Relaxed structures from a DFT study of interstitial H near the interface of amorphous Al2O3 on amorphous In3GaZn2O8

They can include metastable forms and reference structures, such as a clean host or a free molecule. Learned potentials proposed many of the starting structures, and made any amorphous part.

A periodic cell (Al52Ga10HIn30O158Zn20, charge +1), relaxed in r2SCAN:
271
Lattice="11 0 0 0 11 0 0 0 26.1985" pbc="T T T"
O 0.332 10.075 0.211
O 7.53 9.469 0.26
In 8.249 3.514 0.383
In 2.543 3.761 0.629
O 5.55 7.154 0.629
Zn 6.909 0.228 0.816
Zn 3.582 0.347 0.767
O 9.208 5.189 1.019
Ga 5.729 5.265 1.046
In 3.472 7.458 1.098
In 9.389 9.119 1.092
O 5.967 3.195 1.162
O 1.322 7.738 1.166
O 3.85 5.222 1.415
In 0.074 6.048 1.41
Zn 0.041 2.45 1.612
O 9.176 2.248 1.721
O 3.27 9.685 1.737
O 3.293 2.05 1.908
Zn 1.334 9.714 1.953
O 1.028 4.005 2.269
O 9.43 7.503 2.432
O 5.845 0.109 2.454
O 0.851 0.806 2.544
O 8.849 10.528 2.589
Zn 8.438 5.74 2.715
In 5.325 2.125 2.802
O 6.502 5.631 2.778
O 3.945 7.28 3.165
Ga 2.328 1.54 3.443
Zn 4.14 5.209 3.404
Ga 10.329 0.119 3.498
Zn 8.87 2.751 3.536
O 0.571 6.544 3.633
O 0.242 9.46 3.634
In 4.299 9.473 3.554
O 7.161 1.979 3.946
O 9.429 4.529 4.025
Ga 10.189 7.757 4.137
O 4.695 3.533 4.227
O 6.15 8.934 4.247
In 7.272 10.703 4.156
O 3.538 0.384 4.268
In 0.636 4.472 4.309
Zn 2.324 7.145 4.29
O 10.05 1.518 4.617
In 6.41 6.899 4.591
O 2.662 5.31 4.816
O 1.754 2.585 4.852
O 8.536 7.151 5.047
O 2.985 8.729 5.237
Zn 1.208 9.496 5.351
In 6.34 2.884 5.637
O 8.83 10.176 5.603
O 6.846 5.001 5.693
O 10.855 8.133 5.918
Zn 4.298 0.491 6.033
O 6.33 0.498 5.986
In 3.175 3.822 6.063
In 8.961 5.034 6.069
O 0.108 4.855 6.316
O 5.185 6.953 6.332
In 9.158 1.068 6.476
Zn 1.15 1.591 6.472
O 4.537 2.363 6.614
O 8.157 2.979 6.765
O 1.283 10.669 6.829
In 8.871 8.435 6.873
Zn 0.406 6.592 7.058
In 3.91 8.298 7.151
Zn 5.888 5.483 7.337
O 10.651 1.862 7.597
O 2.122 2.861 7.663
O 9.39 6.469 7.667
O 4.288 10.357 7.659
O 1.816 7.79 7.884
In 6.421 10.793 7.997
O 7.199 8.791 8.094
O 4.225 4.671 8.16
Ga 0.975 9.508 8.188
O 8.328 0.589 8.368
In 3.963 2.572 8.658
O 10.226 9.218 8.81
In 7.795 2.804 8.874
O 6.884 4.859 8.929
O 5.918 1.814 8.972
In 0.438 3.053 9.075
Zn 8.694 5.63 9.265
O 4.381 8.084 9.294
O 9.507 3.872 9.67
Zn 2.361 7.489 9.805
O 1.841 9.774 9.81
In 3.946 10.161 9.903
In 4.921 5.261 10.039
In 9.378 0.074 10.073
In 6.631 8.263 10.053
O 3.37 1.238 10.153
O 6.054 10.326 10.197
O 2.005 3.693 10.346
O 10.885 1.424 10.424
O 8.577 7.228 10.429
Ga 10.236 8.071 10.35
O 0.618 6.922 10.603
Zn 1.491 0.462 10.714
O 8.035 1.626 10.837
Zn 6.085 1.359 10.909
O 4.902 3.412 11.124
O 3.276 6.285 11.067
O 6.081 6.524 11.191
O 9.921 9.545 11.507
Ga 3.043 2.651 11.605
In 9.325 2.903 11.804
In 1.519 5.276 11.827
H 5.229 3.659 12.019
O 3.711 9.545 12.014
Zn 7.963 6.337 12.128
In 4.518 7.495 12.309
O 2.099 1.219 12.382
O 10.923 3.99 12.364
O 7.984 4.468 12.506
O 6.272 8.652 12.603
O 5.297 1.233 12.674
O 2.901 3.989 12.872
Zn 5.43 10.356 12.878
O 10.005 1.408 13.315
Ga 9.923 8.977 13.283
O 8.696 7.574 13.464
Ga 0.818 1.412 13.647
O 0.616 8.363 13.708
In 2.429 9.469 13.653
O 5.668 3.886 14.019
O 0.953 5.651 13.988
O 3.411 7.543 13.994
Al 10.983 4.216 14.1
Ga 5.888 2.04 14.201
Al 7.548 4.2 14.202
Zn 3.825 4.444 14.404
O 7.678 2.416 14.496
In 7.14 8.523 14.554
O 1.265 10.92 14.613
O 0.923 2.877 14.741
O 6.312 10.453 14.682
O 9.384 9.912 14.807
O 9.435 4.521 14.894
Al 0.743 7.072 14.922
In 9.122 1.071 15.224
O 7.254 5.677 15.284
O 3.058 9.387 15.714
O 10.192 7.234 15.819
Al 3.634 7.637 15.845
O 5.219 1.582 15.914
O 4.044 5.764 15.881
Al 8.959 5.94 15.882
O 5.618 7.685 15.91
O 1.911 6.887 16.202
Al 6.115 0.067 16.302
O 2.997 3.53 16.275
Al 9.757 8.939 16.295
Al 1.809 10.511 16.297
Al 5.768 5.858 16.358
Al 1.204 2.641 16.505
O 8.066 8.464 16.604
O 10.368 2.062 16.689
Al 2.35 5.197 16.69
O 7.801 0.392 16.792
O 2.041 1.143 16.885
O 0.264 9.703 16.947
Al 4.517 2.867 16.963
O 0.627 4.314 17.039
O 5.733 4.171 17.164
Al 9.757 3.561 17.427
O 5.472 9.843 17.39
O 8.861 5.131 17.453
Al 6.525 8.277 17.474
O 8.019 2.87 17.849
O 6.606 6.405 17.936
O 3.841 7.748 17.853
Al 7.248 4.451 18.088
O 2.568 10.251 18.211
Al 4.068 9.401 18.349
Al 7.891 1.214 18.356
O 2.531 5.307 18.442
O 4.186 2.037 18.458
Al 2.514 1.134 18.722
Al 0.807 9.617 18.687
O 1.404 2.581 18.813
Al 2.694 6.966 18.948
Al 1.091 4.381 19.09
O 6.439 0.602 19.17
O 10.167 3.497 19.206
O 1.308 7.998 19.165
O 6.799 8.552 19.234
O 10.131 9.097 19.294
O 9.307 0.882 19.372
O 0.008 5.754 19.454
O 0.772 0.215 19.565
Al 10.862 1.856 19.552
Al 7.186 6.818 19.675
O 7.474 4.759 19.848
Al 10.639 7.442 19.918
Al 5.048 1.556 19.971
Al 9.405 5.046 19.985
O 8.895 6.817 20.034
O 4.503 9.374 20.14
Al 6.35 10.002 20.292
Al 9.448 10.356 20.278
O 3.326 0.891 20.404
O 3.405 6.795 20.549
O 1.816 4.325 20.899
O 5.904 6.411 20.859
O 5.884 2.855 20.961
O 7.938 10.223 21.08
O 0.41 1.913 21.287
Al 6.099 4.659 21.311
Al 4.797 7.782 21.297
O 5.538 0.382 21.397
Al 0.922 0.2 21.476
Al 3.762 10.492 21.492
Al 2.915 5.513 21.646
O 0.121 7.435 21.632
O 2.045 9.834 21.556
O 9.794 4.649 21.664
O 10.379 10.416 21.753
O 6.136 8.8 21.972
Al 1.351 3.107 22.09
O 4.335 4.59 22.207
Al 6.461 1.7 22.294
Al 1.668 8.163 22.397
Al 0.087 5.767 22.55
O 3.596 8.286 22.585
O 8.13 2.265 22.686
Al 7.525 9.572 22.666
O 7.149 4.848 22.823
O 1.867 6.317 22.814
O 2.741 2.414 22.999
Al 8.761 4.036 22.963
O 0.627 4.057 23.334
O 3.947 10.916 23.309
O 0.981 0.423 23.446
Al 10.417 10 23.447
Al 4.112 3.41 23.513
O 8.944 8.898 23.489
O 7.009 0.08 23.593
O 5.555 2.39 23.69
O 9.847 5.903 23.829
Al 2.617 0.868 23.886
O 0.708 8.805 23.872
O 4.969 6.431 24.091
Al 6.517 5.753 24.234
Al 4.104 7.9 24.212
Al 8.462 1.438 24.256
Al 9.219 7.381 24.444
Al 5.377 10.794 24.361
O 9.793 0.314 24.584
O 9.296 3.365 24.593
O 5.348 9.089 24.824
O 7.519 7.102 24.851
Al 0.018 3.887 24.954
O 3.976 3.394 25.298
Al 0.491 0.625 25.367
O 2.781 8.047 25.352
O 2.312 0.647 25.567
Al 5.653 2.591 25.598
O 6.555 4.589 25.572
Al 0.985 8.413 25.632
O 7.422 1.777 25.668
O 5.156 0.76 25.841
O 10.226 7.776 25.836
Al 6.514 8.202 25.831
O 0.414 2.357 25.855
O 0.984 4.973 25.968

A periodic cell (Al52Ga10HIn30O158Zn20, net moment 1 μB), relaxed in r2SCAN:
271
Lattice="11 0 0 0 11 0 0 0 26.1985" pbc="T T T"
O 7.548 9.482 0.234
O 0.345 10.071 0.195
In 8.224 3.529 0.42
In 2.557 3.741 0.646
O 5.533 7.162 0.601
Zn 3.617 0.337 0.781
Zn 6.97 0.252 0.821
O 9.232 5.191 0.988
Ga 5.725 5.275 1.04
O 5.98 3.192 1.145
In 3.461 7.455 1.099
In 9.4 9.11 1.083
O 1.312 7.733 1.151
O 3.852 5.218 1.409
In 0.1 6.021 1.433
Zn 0.044 2.419 1.632
O 9.176 2.242 1.709
O 3.275 9.668 1.727
O 3.293 2.038 1.905
Zn 1.34 9.723 1.954
O 1.037 3.978 2.267
O 5.85 0.119 2.41
O 9.443 7.492 2.403
O 0.86 0.786 2.555
O 8.849 10.536 2.552
O 6.53 5.629 2.736
Zn 8.462 5.733 2.703
In 5.329 2.124 2.793
O 3.935 7.257 3.157
Zn 4.122 5.191 3.415
Ga 10.318 0.093 3.51
Ga 2.336 1.536 3.462
Zn 8.869 2.735 3.537
O 0.565 6.507 3.612
O 0.233 9.436 3.615
In 4.285 9.452 3.563
O 7.161 1.97 3.932
O 9.441 4.514 4.003
Ga 10.191 7.733 4.116
In 7.26 10.701 4.135
O 4.704 3.528 4.206
O 6.161 8.918 4.181
O 3.553 0.372 4.258
In 0.643 4.429 4.322
Zn 2.309 7.119 4.285
O 10.056 1.516 4.6
In 6.413 6.882 4.559
O 2.646 5.288 4.816
O 1.774 2.574 4.878
O 8.539 7.128 5.006
O 2.95 8.715 5.207
Zn 1.181 9.486 5.348
O 8.854 10.166 5.544
In 6.322 2.874 5.626
O 6.848 4.988 5.675
O 10.851 8.097 5.895
Zn 4.3 0.502 6.035
O 6.334 0.485 5.969
In 8.953 5.008 6.052
In 3.163 3.88 6.164
O 0.097 4.824 6.32
O 5.161 6.931 6.262
In 9.166 1.042 6.461
Zn 1.19 1.572 6.503
O 4.524 2.368 6.617
O 8.156 2.954 6.736
In 8.87 8.417 6.828
O 1.234 10.642 6.837
Zn 0.382 6.56 7.066
In 3.869 8.243 7.108
Zn 5.869 5.483 7.312
O 10.647 1.863 7.57
O 4.291 10.303 7.613
O 2.125 2.844 7.711
O 9.358 6.446 7.652
O 1.771 7.757 7.874
O 7.156 8.764 7.978
In 6.416 10.772 7.989
O 4.177 4.711 8.074
Ga 0.91 9.468 8.186
O 8.337 0.557 8.365
In 3.996 2.568 8.699
In 7.789 2.772 8.83
O 10.158 9.172 8.798
O 5.937 1.709 8.921
O 6.833 4.835 8.923
In 0.401 3.038 9.057
Zn 8.651 5.602 9.246
O 4.354 8.006 9.219
O 9.472 3.856 9.67
Zn 2.279 7.499 9.811
O 1.773 9.698 9.813
In 3.89 10.118 9.801
In 6.546 8.121 9.866
O 3.24 1.129 10.039
In 4.831 5.24 10.031
In 9.288 0.048 10.128
Ga 10.159 8.041 10.338
O 6.011 10.156 10.259
O 10.81 1.407 10.448
O 1.858 3.718 10.382
O 8.504 7.183 10.43
O 0.543 6.903 10.628
Zn 1.447 0.449 10.673
O 4.675 3.29 10.763
O 7.972 1.663 10.86
Zn 6.003 1.761 10.921
O 3.212 6.307 11.061
O 6.015 6.507 11.213
Ga 3.007 2.693 11.531
O 9.862 9.498 11.53
In 9.338 2.914 11.764
In 1.472 5.293 11.831
O 3.665 9.494 11.938
Zn 7.871 6.345 12.159
O 2.091 1.257 12.344
In 4.469 7.478 12.326
Zn 5.529 10.34 12.342
O 10.865 4.049 12.423
O 5.341 1.193 12.643
O 7.935 4.445 12.558
O 2.952 4.037 12.823
O 6.184 8.63 12.772
H 5.484 3.793 13.042
Ga 9.91 8.908 13.291
O 10.008 1.441 13.351
O 8.645 7.545 13.537
Ga 0.83 1.427 13.625
In 2.455 9.495 13.632
O 0.621 8.368 13.734
O 5.622 3.725 14.002
O 3.354 7.551 14.013
Al 10.988 4.218 14.149
O 0.996 5.627 14.078
Ga 6.023 1.65 14.264
Al 7.642 4.142 14.264
Zn 3.669 4.35 14.475
O 7.687 2.392 14.601
In 7.129 8.685 14.586
O 1.291 10.941 14.605
O 0.956 2.878 14.752
O 9.381 9.894 14.814
O 6.454 10.712 14.753
Al 0.776 7.087 14.949
O 9.439 4.517 14.953
In 9.168 1.042 15.259
O 7.224 5.59 15.315
O 3.078 9.408 15.723
O 10.211 7.24 15.841
Al 3.634 7.653 15.84
O 4.034 5.76 15.862
Al 8.93 5.988 15.882
O 5.622 7.694 15.915
O 5.264 1.596 16.022
O 3.006 3.539 16.295
O 1.92 6.922 16.257
Al 9.77 8.939 16.306
Al 1.826 10.527 16.287
Al 5.749 5.869 16.362
Al 6.197 0.119 16.455
Al 1.207 2.644 16.524
O 8.069 8.447 16.604
O 10.387 2.085 16.712
Al 2.337 5.221 16.708
O 7.907 0.372 16.897
O 2.051 1.152 16.902
O 0.275 9.725 16.947
Al 4.525 2.879 17.009
O 0.639 4.334 17.033
O 5.719 4.193 17.192
Al 9.77 3.605 17.413
O 5.493 9.83 17.401
O 8.871 5.176 17.466
Al 6.526 8.262 17.483
O 8.031 2.907 17.847
O 6.607 6.412 17.942
O 3.86 7.749 17.865
Al 7.254 4.487 18.085
O 2.582 10.263 18.225
Al 4.074 9.404 18.349
Al 7.928 1.269 18.411
O 4.169 2.071 18.504
O 2.539 5.316 18.458
Al 2.513 1.144 18.745
Al 0.822 9.643 18.688
O 1.414 2.607 18.816
Al 2.696 6.981 18.952
O 6.434 0.635 19.139
Al 1.095 4.401 19.107
O 10.184 3.528 19.195
O 1.314 8.021 19.167
O 6.808 8.555 19.238
O 10.141 9.128 19.294
O 9.322 0.934 19.434
O 0.019 5.784 19.443
O 0.785 0.245 19.562
Al 10.877 1.889 19.565
Al 7.192 6.826 19.689
O 7.486 4.782 19.847
Al 10.646 7.468 19.917
Al 5.049 1.574 19.997
Al 9.415 5.071 19.972
O 8.904 6.841 20.035
O 4.509 9.384 20.137
Al 6.352 10.007 20.289
Al 9.462 10.382 20.289
O 3.32 0.902 20.431
O 3.404 6.811 20.556
O 1.809 4.348 20.913
O 5.902 6.415 20.858
O 5.912 2.859 20.972
O 7.943 10.239 21.067
O 0.425 1.936 21.293
Al 6.111 4.663 21.319
Al 4.803 7.789 21.301
O 5.551 0.39 21.378
Al 0.94 0.222 21.49
O 2.044 9.838 21.54
Al 3.765 10.491 21.497
O 9.821 4.661 21.64
O 0.125 7.45 21.631
Al 2.921 5.528 21.654
O 10.392 10.439 21.758
O 6.147 8.808 21.955
Al 1.353 3.129 22.109
O 4.34 4.594 22.194
Al 6.498 1.692 22.318
Al 1.672 8.183 22.396
Al 0.088 5.783 22.541
O 3.603 8.314 22.581
O 8.157 2.311 22.695
Al 7.523 9.599 22.659
O 7.158 4.88 22.821
O 1.867 6.335 22.817
O 2.746 2.444 23.01
Al 8.796 4.123 22.985
O 0.616 4.079 23.349
O 3.96 10.936 23.297
O 1.012 0.445 23.436
Al 10.413 10.012 23.45
Al 4.127 3.428 23.517
O 8.941 8.916 23.474
O 6.989 0.099 23.555
O 5.567 2.411 23.683
O 9.776 5.902 23.77
Al 2.642 0.892 23.893
O 0.713 8.826 23.861
O 4.958 6.44 24.047
Al 6.507 5.773 24.231
Al 4.104 7.912 24.211
Al 8.554 1.552 24.275
Al 9.198 7.393 24.426
Al 5.386 10.805 24.357
O 9.818 0.342 24.573
O 9.321 3.371 24.605
O 7.503 7.125 24.84
O 5.348 9.099 24.814
Al 0.047 3.864 24.984
O 3.986 3.399 25.296
O 2.776 8.045 25.339
Al 0.523 0.615 25.371
O 2.34 0.637 25.567
Al 5.663 2.588 25.59
O 6.556 4.609 25.564
Al 0.984 8.412 25.625
O 7.444 1.793 25.65
O 5.167 0.773 25.825
O 10.225 7.783 25.793
Al 6.511 8.224 25.834
O 0.438 2.34 25.863
O 1.005 4.967 25.97

A periodic cell (Al52Ga10HIn30O158Zn20, charge -1), relaxed in r2SCAN:
271
Lattice="11 0 0 0 11 0 0 0 26.1985" pbc="T T T"
O 7.537 9.474 0.24
O 0.328 10.067 0.207
In 8.236 3.522 0.389
In 2.554 3.758 0.636
O 5.544 7.17 0.621
Zn 6.926 0.234 0.812
Zn 3.586 0.35 0.774
O 9.22 5.189 1.008
Ga 5.732 5.278 1.042
O 5.968 3.195 1.14
In 3.468 7.466 1.101
In 9.389 9.105 1.084
O 1.312 7.733 1.153
O 3.853 5.23 1.408
In 0.087 6.03 1.425
Zn 0.044 2.439 1.62
O 9.177 2.257 1.715
O 3.269 9.681 1.736
O 3.285 2.051 1.903
Zn 1.334 9.716 1.959
O 1.035 3.999 2.266
O 5.845 0.125 2.426
O 9.445 7.498 2.421
O 0.862 0.809 2.549
O 8.853 10.526 2.568
O 6.525 5.645 2.748
Zn 8.458 5.732 2.72
In 5.333 2.133 2.793
O 3.927 7.276 3.163
Zn 4.137 5.207 3.416
Ga 10.331 0.107 3.493
Ga 2.333 1.565 3.469
Zn 8.868 2.747 3.544
O 0.57 6.531 3.622
O 0.248 9.456 3.636
In 4.279 9.468 3.577
O 7.162 1.984 3.936
O 9.447 4.523 4.019
Ga 10.188 7.749 4.141
O 4.722 3.544 4.185
O 6.162 8.933 4.173
In 7.268 10.717 4.157
O 3.535 0.386 4.26
In 0.654 4.456 4.322
Zn 2.311 7.144 4.305
O 10.045 1.508 4.596
In 6.431 6.906 4.579
O 2.669 5.31 4.818
O 1.769 2.6 4.885
O 8.542 7.156 5.032
O 2.95 8.736 5.232
Zn 1.182 9.508 5.393
In 6.315 2.892 5.636
O 8.827 10.174 5.598
O 6.852 5.014 5.673
O 10.845 8.125 5.912
Zn 4.282 0.528 6.04
O 6.312 0.504 5.956
In 8.966 5.008 6.076
In 3.14 3.943 6.219
O 0.128 4.883 6.308
O 5.194 6.99 6.29
In 9.204 1.056 6.482
Zn 1.204 1.617 6.543
O 4.495 2.406 6.586
O 8.158 2.964 6.713
In 8.876 8.437 6.904
O 1.155 10.684 6.875
Zn 0.396 6.603 7.09
In 3.898 8.292 7.158
Zn 5.891 5.524 7.327
O 10.633 2.052 7.512
O 4.275 10.344 7.596
O 2.137 2.877 7.747
O 9.373 6.446 7.657
O 1.797 7.783 7.89
In 6.424 10.803 7.978
O 4.187 4.763 8.064
O 7.201 8.795 8.11
Ga 0.954 9.486 8.238
O 8.383 0.569 8.37
In 4.025 2.581 8.696
O 5.988 1.801 8.823
In 7.833 2.803 8.838
O 10.201 9.165 8.815
O 6.873 4.819 8.873
In 0.399 3.071 9.114
Zn 8.631 5.647 9.271
O 4.335 8.1 9.266
O 9.471 3.893 9.715
Zn 2.385 7.516 9.867
O 1.799 9.706 9.869
In 3.928 10.14 9.899
O 3.254 1.13 10.003
In 4.867 5.226 10.048
In 6.646 8.345 10.114
O 6.017 10.425 10.113
In 9.298 0.075 10.161
O 10.85 1.392 10.383
O 1.858 3.767 10.409
Ga 10.234 8.059 10.381
O 8.596 7.206 10.45
O 0.63 6.934 10.646
Zn 1.484 0.482 10.675
O 4.673 3.261 10.699
Zn 5.993 1.553 10.846
O 7.989 1.676 10.853
O 3.296 6.308 11.128
O 6.105 6.507 11.056
Ga 3.046 2.748 11.549
O 9.89 9.535 11.534
In 9.276 2.94 11.859
In 1.483 5.319 11.889
O 3.78 9.497 12.038
Zn 7.879 6.318 12.126
O 2.12 1.308 12.322
O 6.431 8.786 12.279
In 4.648 7.407 12.414
O 10.854 4.038 12.467
O 5.333 1.275 12.663
O 8.012 4.495 12.676
Zn 5.527 10.394 12.75
O 2.928 4.048 12.863
O 10.035 1.402 13.293
Ga 9.886 8.954 13.313
O 8.696 7.53 13.491
Ga 0.856 1.437 13.606
H 5.938 6.674 13.637
In 2.454 9.425 13.628
O 0.598 8.356 13.729
O 3.35 7.523 14.025
O 0.956 5.635 14.072
Ga 5.888 2.075 14.186
Al 10.965 4.218 14.204
O 5.699 3.9 14.293
Al 7.544 4.192 14.348
Zn 3.894 4.569 14.319
In 6.947 8.257 14.406
O 7.706 2.384 14.495
O 6.248 10.232 14.64
O 1.323 10.927 14.553
O 0.927 2.857 14.764
O 9.431 9.933 14.826
Al 0.77 7.085 14.96
In 9.171 1.053 15.21
O 9.488 4.461 15.19
O 7.3 5.622 15.477
O 3.053 9.371 15.742
O 5.242 1.51 15.885
O 4.022 5.734 15.907
O 10.233 7.236 15.87
Al 3.613 7.619 15.871
O 5.576 7.636 16.001
Al 8.96 6.008 16.06
Al 1.793 10.498 16.246
Al 6.122 10.972 16.214
O 2.99 3.485 16.321
O 1.912 6.875 16.263
Al 9.734 8.934 16.283
Al 5.735 5.813 16.426
Al 1.242 2.618 16.525
O 8.08 8.337 16.588
O 7.793 0.349 16.747
O 10.395 2.026 16.714
Al 2.37 5.164 16.694
O 2.051 1.1 16.877
Al 4.529 2.812 16.933
O 0.263 9.704 16.932
O 0.641 4.303 17.045
Al 9.774 3.596 17.32
O 5.696 4.14 17.255
O 5.493 9.827 17.4
Al 6.542 8.253 17.47
O 8.9 5.182 17.641
O 8.029 2.88 17.767
O 3.827 7.735 17.882
O 6.587 6.373 17.997
Al 7.243 4.44 18.12
Al 7.889 1.217 18.288
Al 4.072 9.388 18.335
O 2.574 10.238 18.252
O 4.198 1.975 18.434
O 2.533 5.287 18.454
Al 2.531 1.107 18.703
Al 0.808 9.61 18.665
O 1.423 2.558 18.788
Al 2.668 6.952 18.945
Al 1.078 4.362 19.062
O 6.465 0.616 19.168
O 10.188 3.488 19.152
O 1.292 7.997 19.174
O 6.814 8.551 19.235
O 9.292 0.883 19.333
O 10.118 9.093 19.275
O 0.747 0.201 19.55
Al 10.857 1.849 19.495
O 0.028 5.758 19.46
Al 7.182 6.82 19.693
O 7.462 4.719 19.884
Al 9.406 5.035 19.903
Al 10.627 7.442 19.91
Al 5.054 1.549 19.958
O 8.891 6.808 20.039
O 4.513 9.373 20.139
Al 6.358 10.012 20.265
Al 9.446 10.367 20.25
O 3.316 0.899 20.413
O 3.393 6.796 20.55
O 1.812 4.31 20.893
O 5.899 6.409 20.872
O 5.866 2.846 20.966
O 7.94 10.224 21.068
O 0.404 1.909 21.253
Al 6.109 4.65 21.302
Al 4.791 7.784 21.289
Al 0.92 0.198 21.437
O 5.539 0.376 21.383
O 2.045 9.834 21.549
Al 3.763 10.495 21.476
O 9.797 4.643 21.61
Al 2.906 5.502 21.633
O 0.106 7.447 21.628
O 10.376 10.42 21.733
O 6.135 8.792 21.98
Al 1.333 3.097 22.074
O 4.328 4.589 22.207
Al 6.467 1.693 22.289
Al 1.662 8.159 22.384
Al 0.066 5.761 22.502
O 3.587 8.277 22.584
O 8.131 2.285 22.679
Al 7.522 9.581 22.652
O 7.145 4.853 22.823
O 1.845 6.306 22.794
Al 8.78 4.081 22.949
O 2.724 2.414 23.002
O 0.597 4.045 23.321
O 3.945 10.916 23.295
O 0.972 0.421 23.436
Al 10.419 10.011 23.428
Al 4.105 3.403 23.503
O 8.944 8.909 23.474
O 6.999 0.087 23.572
O 5.55 2.386 23.683
O 9.791 5.893 23.767
Al 2.609 0.858 23.874
O 0.707 8.809 23.861
O 4.959 6.432 24.097
Al 6.511 5.761 24.225
Al 4.099 7.903 24.21
Al 8.49 1.486 24.252
Al 5.375 10.799 24.347
Al 9.21 7.384 24.414
O 9.791 0.322 24.574
O 9.299 3.361 24.588
O 7.511 7.116 24.834
O 5.339 9.096 24.819
Al 0.028 3.857 24.954
O 3.975 3.393 25.289
O 2.774 8.045 25.347
Al 0.493 0.611 25.363
O 2.314 0.625 25.556
Al 5.65 2.582 25.588
O 6.563 4.61 25.571
Al 0.978 8.408 25.623
O 7.425 1.782 25.654
O 5.152 0.762 25.827
O 10.221 7.769 25.804
Al 6.509 8.212 25.821
O 0.415 2.337 25.855
O 0.985 4.956 25.96
